Relaxed surfaces of GeAs7V8Si8 (P4mm)

Miller indices refer to the conventional cell with roughly a = 6.8 Å, c = 7.5 Å. A slab's termination, or an adsorbate's site, needn't be the most stable one. Unless it was free, the lattice is the bulk crystal's, which may come from another functional.

A (001) slab (14 As, 2 Ge, 16 Si and 16 V atoms), relaxed in RPBE with the first 24 atoms held:
48
Lattice="6.8453 0 0 0 6.8453 0 0 0 27.9556" pbc="T T F"
As 3.423 0 6.005
As 0 3.423 6.005
As 3.423 3.423 5.986
Ge 0 0 6.385
V 1.748 1.748 7.061
V 5.098 1.748 7.061
V 1.748 5.098 7.061
V 5.098 5.098 7.061
Si 1.717 0 8.929
Si 5.129 0 8.929
Si 0 1.717 8.929
Si 0 5.129 8.929
Si 3.423 1.713 8.958
Si 1.713 3.423 8.958
Si 5.132 3.423 8.958
Si 3.423 5.132 8.958
V 0 0 10.815
V 3.423 0 10.85
V 0 3.423 10.85
V 3.423 3.423 10.869
As 1.689 1.689 11.875
As 5.156 1.689 11.875
As 1.689 5.156 11.875
As 5.156 5.156 11.875
Ge 0 0 13.597
As 3.423 0 13.595
As 0 3.423 13.595
As 3.423 3.423 13.601
V 1.724 1.724 14.601
V 5.121 1.724 14.601
V 1.724 5.121 14.601
V 5.121 5.121 14.601
Si 1.711 0 16.489
Si 5.134 0 16.489
Si 0 1.711 16.489
Si 3.423 1.713 16.504
Si 1.713 3.423 16.504
Si 5.133 3.423 16.504
Si 0 5.134 16.489
Si 3.423 5.133 16.504
V 0 0 18.374
V 3.423 0 18.385
V 0 3.423 18.385
V 3.423 3.423 18.391
As 1.71 1.71 19.386
As 5.136 1.71 19.386
As 1.71 5.136 19.386
As 5.136 5.136 19.386

A (001) slab with H added as an adsorbate (14 As, 2 Ge, 1 H, 16 Si and 16 V atoms), relaxed in RPBE with the first 24 atoms held:
49
Lattice="6.8453 0 0 0 6.8453 0 0 0 27.9556" pbc="T T F"
As 1.71 1.71 6.078
As 5.136 1.71 6.078
As 1.71 5.136 6.078
As 5.136 5.136 6.078
V 0 0 7.089
V 3.423 0 7.079
V 0 3.423 7.079
V 3.423 3.423 7.071
Si 1.711 0 8.975
Si 5.134 0 8.975
Si 0 1.711 8.975
Si 3.423 1.713 8.958
Si 1.713 3.423 8.958
Si 5.132 3.423 8.958
Si 0 5.134 8.975
Si 3.423 5.132 8.958
V 1.727 1.727 10.862
V 5.118 1.727 10.862
V 1.727 5.118 10.862
V 5.118 5.118 10.862
Ge 0 0 11.874
As 3.423 0 11.872
As 0 3.423 11.872
As 3.423 3.423 11.875
As 1.691 1.691 13.595
As 5.155 1.691 13.595
As 1.691 5.155 13.595
As 5.155 5.155 13.595
V 0 0 14.644
V 3.423 0 14.618
V 0 3.423 14.618
V 3.423 3.423 14.602
Si 1.714 0 16.532
Si 5.131 0 16.532
Si 0 1.714 16.532
Si 3.423 1.712 16.51
Si 1.712 3.423 16.51
Si 5.133 3.423 16.51
Si 0 5.131 16.532
Si 3.423 5.133 16.51
V 1.734 1.734 18.409
V 5.112 1.734 18.409
V 1.734 5.112 18.409
V 5.112 5.112 18.409
As 3.423 0 19.373
As 0 3.423 19.373
Ge 0 0 19.463
As 3.423 3.423 19.46
H 0 0 21.035

A (001) slab with H added as an adsorbate (14 As, 2 Ge, 1 H, 16 Si and 16 V atoms), relaxed in RPBE with the first 24 atoms held:
49
Lattice="6.8453 0 0 0 6.8453 0 0 0 27.9556" pbc="T T F"
As 3.423 0 6.005
As 0 3.423 6.005
As 3.423 3.423 5.986
Ge 0 0 6.385
V 1.748 1.748 7.061
V 5.098 1.748 7.061
V 1.748 5.098 7.061
V 5.098 5.098 7.061
Si 1.717 0 8.929
Si 5.129 0 8.929
Si 0 1.717 8.929
Si 0 5.129 8.929
Si 3.423 1.713 8.958
Si 1.713 3.423 8.958
Si 5.132 3.423 8.958
Si 3.423 5.132 8.958
V 0 0 10.815
V 3.423 0 10.85
V 0 3.423 10.85
V 3.423 3.423 10.869
As 1.689 1.689 11.875
As 5.156 1.689 11.875
As 1.689 5.156 11.875
As 5.156 5.156 11.875
As 3.424 3.423 13.595
As 6.844 3.422 13.593
Ge -0.001 6.844 13.595
As 3.422 6.844 13.593
V 1.725 1.726 14.593
V 5.12 1.724 14.601
V 1.725 5.119 14.601
V 5.12 5.121 14.605
Si 5.134 0.001 16.489
Si 3.424 1.712 16.496
Si 6.843 1.71 16.48
Si 1.712 3.424 16.497
Si 5.132 3.42 16.503
Si 0.002 5.134 16.488
Si 3.421 5.132 16.503
Si 1.711 6.843 16.479
V 3.433 3.433 18.399
V 6.834 3.433 18.392
V 3.433 6.834 18.392
V 6.835 6.834 18.382
As 1.71 1.71 19.381
As 5.135 1.71 19.416
As 1.71 5.135 19.416
As 5.136 5.136 19.397
H 1.704 1.707 20.915

A (001) slab with H added as an adsorbate (14 As, 2 Ge, 1 H, 16 Si and 16 V atoms), relaxed in RPBE with the first 24 atoms held:
49
Lattice="6.8453 0 0 0 6.8453 0 0 0 27.9556" pbc="T T F"
As 1.71 1.71 6.078
As 5.136 1.71 6.078
As 1.71 5.136 6.078
As 5.136 5.136 6.078
V 0 0 7.089
V 3.423 0 7.079
V 0 3.423 7.079
V 3.423 3.423 7.071
Si 1.711 0 8.975
Si 5.134 0 8.975
Si 0 1.711 8.975
Si 3.423 1.713 8.958
Si 1.713 3.423 8.958
Si 5.132 3.423 8.958
Si 0 5.134 8.975
Si 3.423 5.132 8.958
V 1.727 1.727 10.862
V 5.118 1.727 10.862
V 1.727 5.118 10.862
V 5.118 5.118 10.862
Ge 0 0 11.874
As 3.423 0 11.872
As 0 3.423 11.872
As 3.423 3.423 11.875
As 1.687 1.687 13.596
As 5.157 1.688 13.596
As 1.688 5.157 13.596
As 5.157 5.157 13.595
V 3.422 0 14.617
V 0 3.422 14.617
V 3.422 3.422 14.597
V 6.844 6.844 14.655
Si 1.715 0 16.538
Si 5.129 0 16.538
Si 0 1.715 16.538
Si 3.422 1.712 16.502
Si 1.712 3.422 16.502
Si 5.133 3.422 16.501
Si 0 5.129 16.538
Si 3.422 5.133 16.501
V 1.732 1.732 18.409
V 5.113 1.732 18.409
V 1.732 5.113 18.409
V 5.113 5.113 18.409
Ge 0 0 19.144
As 3.423 -0.001 19.493
As -0.001 3.423 19.493
As 3.423 3.423 19.455
H 3.423 3.423 20.988

A (001) slab (14 As, 2 Ge, 16 Si and 16 V atoms), relaxed in RPBE with the first 24 atoms held:
48
Lattice="6.8453 0 0 0 6.8453 0 0 0 27.9556" pbc="T T F"
As 1.71 1.71 6.078
As 5.136 1.71 6.078
As 1.71 5.136 6.078
As 5.136 5.136 6.078
V 0 0 7.089
V 3.423 0 7.079
V 0 3.423 7.079
V 3.423 3.423 7.071
Si 1.711 0 8.975
Si 5.134 0 8.975
Si 0 1.711 8.975
Si 3.423 1.713 8.958
Si 1.713 3.423 8.958
Si 5.132 3.423 8.958
Si 0 5.134 8.975
Si 3.423 5.132 8.958
V 1.727 1.727 10.862
V 5.118 1.727 10.862
V 1.727 5.118 10.862
V 5.118 5.118 10.862
Ge 0 0 11.874
As 3.423 0 11.872
As 0 3.423 11.872
As 3.423 3.423 11.875
As 1.688 1.688 13.594
As 5.158 1.688 13.594
As 1.688 5.158 13.594
As 5.158 5.158 13.594
V 0 0 14.647
V 3.423 0 14.612
V 0 3.423 14.612
V 3.423 3.423 14.599
Si 1.716 0 16.532
Si 5.129 0 16.532
Si 0 1.716 16.532
Si 3.423 1.713 16.507
Si 1.713 3.423 16.507
Si 5.132 3.423 16.507
Si 0 5.129 16.532
Si 3.423 5.132 16.507
V 1.746 1.746 18.403
V 5.099 1.746 18.403
V 1.746 5.099 18.403
V 5.099 5.099 18.403
Ge 0 0 19.076
As 3.423 0 19.466
As 0 3.423 19.466
As 3.423 3.423 19.471

A (001) slab with OH added as an adsorbate (14 As, 2 Ge, 1 H, 1 O, 16 Si and 16 V atoms), relaxed in RPBE with the first 24 atoms held:
50
Lattice="6.8453 0 0 0 6.8453 0 0 0 27.9556" pbc="T T F"
As 1.71 1.71 6.078
As 5.136 1.71 6.078
As 1.71 5.136 6.078
As 5.136 5.136 6.078
V 0 0 7.089
V 3.423 0 7.079
V 0 3.423 7.079
V 3.423 3.423 7.071
Si 1.711 0 8.975
Si 5.134 0 8.975
Si 0 1.711 8.975
Si 3.423 1.713 8.958
Si 1.713 3.423 8.958
Si 5.132 3.423 8.958
Si 0 5.134 8.975
Si 3.423 5.132 8.958
V 1.727 1.727 10.862
V 5.118 1.727 10.862
V 1.727 5.118 10.862
V 5.118 5.118 10.862
Ge 0 0 11.874
As 3.423 0 11.872
As 0 3.423 11.872
As 3.423 3.423 11.875
As 1.691 1.691 13.596
As 5.155 1.691 13.596
As 1.691 5.154 13.596
As 5.155 5.155 13.596
V 0 0 14.644
V 3.423 0 14.619
V 0 3.422 14.618
V 3.423 3.422 14.603
Si 1.714 -0.001 16.532
Si 5.132 0 16.532
Si 0 1.714 16.532
Si 3.423 1.712 16.509
Si 1.713 3.422 16.509
Si 5.133 3.422 16.509
Si 0.001 5.13 16.533
Si 3.423 5.132 16.509
V 1.735 1.736 18.409
V 5.109 1.738 18.407
V 1.738 5.107 18.405
V 5.11 5.108 18.407
Ge 0.001 0.002 19.418
As 0 3.422 19.382
As 3.424 6.843 19.369
As 3.423 3.423 19.466
O 0.009 0.111 21.259
H 6.732 6.079 21.66
